Relaxed surfaces of Be11Pd13Ga2 (P4/mmm)

Miller indices refer to the conventional cell with roughly a = 2.8 Å, c = 38.1 Å. A slab's termination, or an adsorbate's site, needn't be the most stable one. Unless it was free, the lattice is the bulk crystal's, which may come from another functional.

A (001) slab (22 Be, 4 Ga and 26 Pd atoms), relaxed in RPBE with the first 47 atoms held:
52
Lattice="4.0281 0 0 0 4.0281 0 0 0 53.2368" pbc="T T F"
Ga 2.014 0 6.188
Pd 0 0 7.805
Pd 2.014 2.014 7.805
Be 2.014 0 9.197
Be 0 2.014 9.197
Pd 0 0 10.653
Pd 2.014 2.014 10.653
Be 2.014 0 12.07
Be 0 2.014 12.07
Pd 0 0 13.499
Pd 2.014 2.014 13.499
Be 2.014 0 14.916
Be 0 2.014 14.916
Pd 0 0 16.337
Pd 2.014 2.014 16.337
Be 2.014 0 17.758
Be 0 2.014 17.758
Pd 0 0 19.175
Pd 2.014 2.014 19.175
Be 2.014 0 20.605
Be 0 2.014 20.605
Pd 0 0 22.021
Pd 2.014 2.014 22.021
Be 2.014 0 23.477
Be 0 2.014 23.477
Pd 0 0 24.898
Pd 2.014 2.014 24.898
Ga 2.014 0 26.784
Ga 0 2.014 26.784
Pd 0 0 28.671
Pd 2.014 2.014 28.671
Be 2.014 0 30.093
Be 0 2.014 30.093
Pd 0 0 31.548
Pd 2.014 2.014 31.548
Be 2.014 0 32.963
Be 0 2.014 32.963
Pd 0 0 34.394
Pd 2.014 2.014 34.394
Be 2.014 0 35.816
Be 0 2.014 35.816
Pd 0 0 37.237
Pd 2.014 2.014 37.237
Be 2.014 0 38.668
Be 0 2.014 38.668
Pd 0 0 40.083
Pd 2.014 2.014 40.083
Be 0 2.014 41.486
Be 2.014 0 41.607
Pd 0 0 42.937
Pd 2.014 2.014 42.937
Ga 0 2.014 44.542

A (001) slab with C added as an adsorbate (44 Be, 1 C, 8 Ga and 52 Pd atoms), relaxed in RPBE with the first 94 atoms held:
105
Lattice="4.0281 4.0281 0 -4.0281 4.0281 0 0 0 53.2368" pbc="T T F"
Ga -2.014 4.028 6.188
Ga 2.014 4.028 6.188
Pd 0 0 7.805
Pd -2.014 2.014 7.805
Pd 2.014 2.014 7.805
Pd 0 4.028 7.805
Be 0 2.014 9.197
Be -2.014 4.028 9.197
Be 2.014 4.028 9.197
Be 0 6.042 9.197
Pd 0 0 10.653
Pd -2.014 2.014 10.653
Pd 2.014 2.014 10.653
Pd 0 4.028 10.653
Be 0 2.014 12.07
Be -2.014 4.028 12.07
Be 2.014 4.028 12.07
Be 0 6.042 12.07
Pd 0 0 13.499
Pd -2.014 2.014 13.499
Pd 2.014 2.014 13.499
Pd 0 4.028 13.499
Be 0 2.014 14.916
Be -2.014 4.028 14.916
Be 2.014 4.028 14.916
Be 0 6.042 14.916
Pd 0 0 16.337
Pd -2.014 2.014 16.337
Pd 2.014 2.014 16.337
Pd 0 4.028 16.337
Be 0 2.014 17.758
Be -2.014 4.028 17.758
Be 2.014 4.028 17.758
Be 0 6.042 17.758
Pd 0 0 19.175
Pd -2.014 2.014 19.175
Pd 2.014 2.014 19.175
Pd 0 4.028 19.175
Be 0 2.014 20.605
Be -2.014 4.028 20.605
Be 2.014 4.028 20.605
Be 0 6.042 20.605
Pd 0 0 22.021
Pd -2.014 2.014 22.021
Pd 2.014 2.014 22.021
Pd 0 4.028 22.021
Be 0 2.014 23.477
Be -2.014 4.028 23.477
Be 2.014 4.028 23.477
Be 0 6.042 23.477
Pd 0 0 24.898
Pd -2.014 2.014 24.898
Pd 2.014 2.014 24.898
Pd 0 4.028 24.898
Ga 0 2.014 26.784
Ga -2.014 4.028 26.784
Ga 2.014 4.028 26.784
Ga 0 6.042 26.784
Pd 0 0 28.671
Pd -2.014 2.014 28.671
Pd 2.014 2.014 28.671
Pd 0 4.028 28.671
Be 0 2.014 30.093
Be -2.014 4.028 30.093
Be 2.014 4.028 30.093
Be 0 6.042 30.093
Pd 0 0 31.548
Pd -2.014 2.014 31.548
Pd 2.014 2.014 31.548
Pd 0 4.028 31.548
Be 0 2.014 32.963
Be -2.014 4.028 32.963
Be 2.014 4.028 32.963
Be 0 6.042 32.963
Pd 0 0 34.394
Pd -2.014 2.014 34.394
Pd 2.014 2.014 34.394
Pd 0 4.028 34.394
Be 0 2.014 35.816
Be -2.014 4.028 35.816
Be 2.014 4.028 35.816
Be 0 6.042 35.816
Pd 0 0 37.237
Pd -2.014 2.014 37.237
Pd 2.014 2.014 37.237
Pd 0 4.028 37.237
Be 0 2.014 38.668
Be -2.014 4.028 38.668
Be 2.014 4.028 38.668
Be 0 6.042 38.668
Pd 0 0 40.083
Pd -2.014 2.014 40.083
Pd 2.014 2.014 40.083
Pd 0 4.028 40.083
Be -0.02 6.062 41.477
Be 0.027 1.987 41.606
Be -2.032 4.046 41.598
Be 2.051 3.991 41.594
Pd 0.009 4.041 42.917
Pd 2.002 6.033 42.917
Pd -1.99 6.036 43.017
Pd 0.006 8.033 43.017
C 0.009 2.005 43.648
Ga 0.077 5.965 44.67
Ga -0.634 2.648 45.532

A (001) slab with C added as an adsorbate (44 Be, 1 C, 8 Ga and 52 Pd atoms), relaxed in RPBE with the first 94 atoms held:
105
Lattice="4.0281 4.0281 0 -4.0281 4.0281 0 0 0 53.2368" pbc="T T F"
Ga 0 2.014 6.197
Ga 0 6.042 6.197
Pd 0 0 7.808
Pd -2.014 2.014 7.808
Pd 2.014 2.014 7.808
Pd 0 4.028 7.808
Be 0 2.014 9.199
Be -2.014 4.028 9.199
Be 2.014 4.028 9.199
Be 0 6.042 9.199
Pd 0 0 10.653
Pd -2.014 2.014 10.653
Pd 2.014 2.014 10.653
Pd 0 4.028 10.653
Be 0 2.014 12.069
Be -2.014 4.028 12.069
Be 2.014 4.028 12.069
Be 0 6.042 12.069
Pd 0 0 13.5
Pd -2.014 2.014 13.5
Pd 2.014 2.014 13.5
Pd 0 4.028 13.5
Be 0 2.014 14.921
Be -2.014 4.028 14.921
Be 2.014 4.028 14.921
Be 0 6.042 14.921
Pd 0 0 16.342
Pd -2.014 2.014 16.342
Pd 2.014 2.014 16.342
Pd 0 4.028 16.342
Be 0 2.014 17.774
Be -2.014 4.028 17.774
Be 2.014 4.028 17.774
Be 0 6.042 17.774
Pd 0 0 19.189
Pd -2.014 2.014 19.189
Pd 2.014 2.014 19.189
Pd 0 4.028 19.189
Be 0 2.014 20.644
Be -2.014 4.028 20.644
Be 2.014 4.028 20.644
Be 0 6.042 20.644
Pd 0 0 22.066
Pd -2.014 2.014 22.066
Pd 2.014 2.014 22.066
Pd 0 4.028 22.066
Ga 0 2.014 23.953
Ga -2.014 4.028 23.953
Ga 2.014 4.028 23.953
Ga 0 6.042 23.953
Pd 0 0 25.839
Pd -2.014 2.014 25.839
Pd 2.014 2.014 25.839
Pd 0 4.028 25.839
Be 0 2.014 27.26
Be -2.014 4.028 27.26
Be 2.014 4.028 27.26
Be 0 6.042 27.26
Pd 0 0 28.716
Pd -2.014 2.014 28.716
Pd 2.014 2.014 28.716
Pd 0 4.028 28.716
Be 0 2.014 30.132
Be -2.014 4.028 30.132
Be 2.014 4.028 30.132
Be 0 6.042 30.132
Pd 0 0 31.562
Pd -2.014 2.014 31.562
Pd 2.014 2.014 31.562
Pd 0 4.028 31.562
Be 0 2.014 32.979
Be -2.014 4.028 32.979
Be 2.014 4.028 32.979
Be 0 6.042 32.979
Pd 0 0 34.4
Pd -2.014 2.014 34.4
Pd 2.014 2.014 34.4
Pd 0 4.028 34.4
Be 0 2.014 35.82
Be -2.014 4.028 35.82
Be 2.014 4.028 35.82
Be 0 6.042 35.82
Pd 0 0 37.238
Pd -2.014 2.014 37.238
Pd 2.014 2.014 37.238
Pd 0 4.028 37.238
Be 0 2.014 38.667
Be -2.014 4.028 38.667
Be 2.014 4.028 38.667
Be 0 6.042 38.667
Pd 0 0 40.084
Pd -2.014 2.014 40.084
Pd 2.014 2.014 40.084
Pd 0 4.028 40.084
Be 2.034 4.009 41.476
Be 0.017 1.997 41.599
Be -2.04 4.054 41.607
Be -0.037 6.079 41.595
Pd 0.013 4.037 42.921
Pd 2.005 6.029 42.921
Pd 2.008 2.038 43.018
Pd 4.004 4.034 43.018
C -2.023 4.037 43.644
Ga 1.939 4.103 44.676
Ga -1.391 3.405 45.537

A (001) slab with C added as an adsorbate (44 Be, 1 C, 8 Ga and 52 Pd atoms), relaxed in RPBE with the first 94 atoms held:
105
Lattice="4.0281 4.0281 0 -4.0281 4.0281 0 0 0 53.2368" pbc="T T F"
Ga 0 2.014 6.197
Ga 0 6.042 6.197
Pd 0 0 7.808
Pd -2.014 2.014 7.808
Pd 2.014 2.014 7.808
Pd 0 4.028 7.808
Be 0 2.014 9.199
Be -2.014 4.028 9.199
Be 2.014 4.028 9.199
Be 0 6.042 9.199
Pd 0 0 10.653
Pd -2.014 2.014 10.653
Pd 2.014 2.014 10.653
Pd 0 4.028 10.653
Be 0 2.014 12.069
Be -2.014 4.028 12.069
Be 2.014 4.028 12.069
Be 0 6.042 12.069
Pd 0 0 13.5
Pd -2.014 2.014 13.5
Pd 2.014 2.014 13.5
Pd 0 4.028 13.5
Be 0 2.014 14.921
Be -2.014 4.028 14.921
Be 2.014 4.028 14.921
Be 0 6.042 14.921
Pd 0 0 16.342
Pd -2.014 2.014 16.342
Pd 2.014 2.014 16.342
Pd 0 4.028 16.342
Be 0 2.014 17.774
Be -2.014 4.028 17.774
Be 2.014 4.028 17.774
Be 0 6.042 17.774
Pd 0 0 19.189
Pd -2.014 2.014 19.189
Pd 2.014 2.014 19.189
Pd 0 4.028 19.189
Be 0 2.014 20.644
Be -2.014 4.028 20.644
Be 2.014 4.028 20.644
Be 0 6.042 20.644
Pd 0 0 22.066
Pd -2.014 2.014 22.066
Pd 2.014 2.014 22.066
Pd 0 4.028 22.066
Ga 0 2.014 23.953
Ga -2.014 4.028 23.953
Ga 2.014 4.028 23.953
Ga 0 6.042 23.953
Pd 0 0 25.839
Pd -2.014 2.014 25.839
Pd 2.014 2.014 25.839
Pd 0 4.028 25.839
Be 0 2.014 27.26
Be -2.014 4.028 27.26
Be 2.014 4.028 27.26
Be 0 6.042 27.26
Pd 0 0 28.716
Pd -2.014 2.014 28.716
Pd 2.014 2.014 28.716
Pd 0 4.028 28.716
Be 0 2.014 30.132
Be -2.014 4.028 30.132
Be 2.014 4.028 30.132
Be 0 6.042 30.132
Pd 0 0 31.562
Pd -2.014 2.014 31.562
Pd 2.014 2.014 31.562
Pd 0 4.028 31.562
Be 0 2.014 32.979
Be -2.014 4.028 32.979
Be 2.014 4.028 32.979
Be 0 6.042 32.979
Pd 0 0 34.4
Pd -2.014 2.014 34.4
Pd 2.014 2.014 34.4
Pd 0 4.028 34.4
Be 0 2.014 35.82
Be -2.014 4.028 35.82
Be 2.014 4.028 35.82
Be 0 6.042 35.82
Pd 0 0 37.238
Pd -2.014 2.014 37.238
Pd 2.014 2.014 37.238
Pd 0 4.028 37.238
Be 0 2.014 38.667
Be -2.014 4.028 38.667
Be 2.014 4.028 38.667
Be 0 6.042 38.667
Pd 0 0 40.084
Pd -2.014 2.014 40.084
Pd 2.014 2.014 40.084
Pd 0 4.028 40.084
Be -0.033 2.014 41.594
Be -2.014 3.969 41.568
Be 2.014 4.087 41.568
Be 0.033 6.042 41.594
Pd 2.014 2.014 42.832
Pd 0 0 42.919
Pd 0 4.028 42.919
Pd -2.014 2.014 43.053
Ga 2.014 3.98 44.721
Ga -2.014 4.076 44.721
C 2.014 2.014 44.916

A (001) slab (44 Be, 8 Ga and 52 Pd atoms), relaxed in RPBE with the first 94 atoms held:
104
Lattice="4.0281 4.0281 0 -4.0281 4.0281 0 0 0 53.2368" pbc="T T F"
Ga 0 2.014 6.197
Ga 0 6.042 6.197
Pd 0 0 7.808
Pd -2.014 2.014 7.808
Pd 2.014 2.014 7.808
Pd 0 4.028 7.808
Be 0 2.014 9.199
Be -2.014 4.028 9.199
Be 2.014 4.028 9.199
Be 0 6.042 9.199
Pd 0 0 10.653
Pd -2.014 2.014 10.653
Pd 2.014 2.014 10.653
Pd 0 4.028 10.653
Be 0 2.014 12.069
Be -2.014 4.028 12.069
Be 2.014 4.028 12.069
Be 0 6.042 12.069
Pd 0 0 13.5
Pd -2.014 2.014 13.5
Pd 2.014 2.014 13.5
Pd 0 4.028 13.5
Be 0 2.014 14.921
Be -2.014 4.028 14.921
Be 2.014 4.028 14.921
Be 0 6.042 14.921
Pd 0 0 16.342
Pd -2.014 2.014 16.342
Pd 2.014 2.014 16.342
Pd 0 4.028 16.342
Be 0 2.014 17.774
Be -2.014 4.028 17.774
Be 2.014 4.028 17.774
Be 0 6.042 17.774
Pd 0 0 19.189
Pd -2.014 2.014 19.189
Pd 2.014 2.014 19.189
Pd 0 4.028 19.189
Be 0 2.014 20.644
Be -2.014 4.028 20.644
Be 2.014 4.028 20.644
Be 0 6.042 20.644
Pd 0 0 22.066
Pd -2.014 2.014 22.066
Pd 2.014 2.014 22.066
Pd 0 4.028 22.066
Ga 0 2.014 23.953
Ga -2.014 4.028 23.953
Ga 2.014 4.028 23.953
Ga 0 6.042 23.953
Pd 0 0 25.839
Pd -2.014 2.014 25.839
Pd 2.014 2.014 25.839
Pd 0 4.028 25.839
Be 0 2.014 27.26
Be -2.014 4.028 27.26
Be 2.014 4.028 27.26
Be 0 6.042 27.26
Pd 0 0 28.716
Pd -2.014 2.014 28.716
Pd 2.014 2.014 28.716
Pd 0 4.028 28.716
Be 0 2.014 30.132
Be -2.014 4.028 30.132
Be 2.014 4.028 30.132
Be 0 6.042 30.132
Pd 0 0 31.562
Pd -2.014 2.014 31.562
Pd 2.014 2.014 31.562
Pd 0 4.028 31.562
Be 0 2.014 32.979
Be -2.014 4.028 32.979
Be 2.014 4.028 32.979
Be 0 6.042 32.979
Pd 0 0 34.4
Pd -2.014 2.014 34.4
Pd 2.014 2.014 34.4
Pd 0 4.028 34.4
Be 0 2.014 35.82
Be -2.014 4.028 35.82
Be 2.014 4.028 35.82
Be 0 6.042 35.82
Pd 0 0 37.238
Pd -2.014 2.014 37.238
Pd 2.014 2.014 37.238
Pd 0 4.028 37.238
Be 0 2.014 38.667
Be -2.014 4.028 38.667
Be 2.014 4.028 38.667
Be 0 6.042 38.667
Pd 0 0 40.084
Pd -2.014 2.014 40.084
Pd 2.014 2.014 40.084
Pd 0 4.028 40.084
Be -2.012 4.026 41.482
Be 2.017 4.025 41.484
Be 0.003 2.011 41.598
Be 0.003 6.039 41.598
Pd -2.009 2.01 42.933
Pd -4.022 4.023 42.933
Pd 0.004 4.023 42.933
Pd -2.009 6.036 42.933
Ga -2.008 4.022 44.542
Ga 2.02 4.023 44.535

A (001) slab with CH3 added as an adsorbate (44 Be, 1 C, 8 Ga, 3 H and 52 Pd atoms), relaxed in RPBE with the first 94 atoms held:
108
Lattice="4.0281 4.0281 0 -4.0281 4.0281 0 0 0 53.2368" pbc="T T F"
Ga 0 2.014 6.197
Ga 0 6.042 6.197
Pd 0 0 7.808
Pd -2.014 2.014 7.808
Pd 2.014 2.014 7.808
Pd 0 4.028 7.808
Be 0 2.014 9.199
Be -2.014 4.028 9.199
Be 2.014 4.028 9.199
Be 0 6.042 9.199
Pd 0 0 10.653
Pd -2.014 2.014 10.653
Pd 2.014 2.014 10.653
Pd 0 4.028 10.653
Be 0 2.014 12.069
Be -2.014 4.028 12.069
Be 2.014 4.028 12.069
Be 0 6.042 12.069
Pd 0 0 13.5
Pd -2.014 2.014 13.5
Pd 2.014 2.014 13.5
Pd 0 4.028 13.5
Be 0 2.014 14.921
Be -2.014 4.028 14.921
Be 2.014 4.028 14.921
Be 0 6.042 14.921
Pd 0 0 16.342
Pd -2.014 2.014 16.342
Pd 2.014 2.014 16.342
Pd 0 4.028 16.342
Be 0 2.014 17.774
Be -2.014 4.028 17.774
Be 2.014 4.028 17.774
Be 0 6.042 17.774
Pd 0 0 19.189
Pd -2.014 2.014 19.189
Pd 2.014 2.014 19.189
Pd 0 4.028 19.189
Be 0 2.014 20.644
Be -2.014 4.028 20.644
Be 2.014 4.028 20.644
Be 0 6.042 20.644
Pd 0 0 22.066
Pd -2.014 2.014 22.066
Pd 2.014 2.014 22.066
Pd 0 4.028 22.066
Ga 0 2.014 23.953
Ga -2.014 4.028 23.953
Ga 2.014 4.028 23.953
Ga 0 6.042 23.953
Pd 0 0 25.839
Pd -2.014 2.014 25.839
Pd 2.014 2.014 25.839
Pd 0 4.028 25.839
Be 0 2.014 27.26
Be -2.014 4.028 27.26
Be 2.014 4.028 27.26
Be 0 6.042 27.26
Pd 0 0 28.716
Pd -2.014 2.014 28.716
Pd 2.014 2.014 28.716
Pd 0 4.028 28.716
Be 0 2.014 30.132
Be -2.014 4.028 30.132
Be 2.014 4.028 30.132
Be 0 6.042 30.132
Pd 0 0 31.562
Pd -2.014 2.014 31.562
Pd 2.014 2.014 31.562
Pd 0 4.028 31.562
Be 0 2.014 32.979
Be -2.014 4.028 32.979
Be 2.014 4.028 32.979
Be 0 6.042 32.979
Pd 0 0 34.4
Pd -2.014 2.014 34.4
Pd 2.014 2.014 34.4
Pd 0 4.028 34.4
Be 0 2.014 35.82
Be -2.014 4.028 35.82
Be 2.014 4.028 35.82
Be 0 6.042 35.82
Pd 0 0 37.238
Pd -2.014 2.014 37.238
Pd 2.014 2.014 37.238
Pd 0 4.028 37.238
Be 0 2.014 38.667
Be -2.014 4.028 38.667
Be 2.014 4.028 38.667
Be 0 6.042 38.667
Pd 0 0 40.084
Pd -2.014 2.014 40.084
Pd 2.014 2.014 40.084
Pd 0 4.028 40.084
Be -2.013 4.027 41.515
Be 2.013 4.029 41.523
Be -0.001 2.014 41.613
Be 0.001 6.041 41.613
Pd -2.014 2.037 42.937
Pd -4.004 4.027 42.935
Pd -0.024 4.027 42.937
Pd -2.014 6.017 42.935
Ga 2.016 4.025 44.471
Ga -2.018 4.032 44.661
C -2.024 4.033 46.667
H -2.276 3.03 47.041
H -1.033 4.318 47.045
H -2.769 4.75 47.038
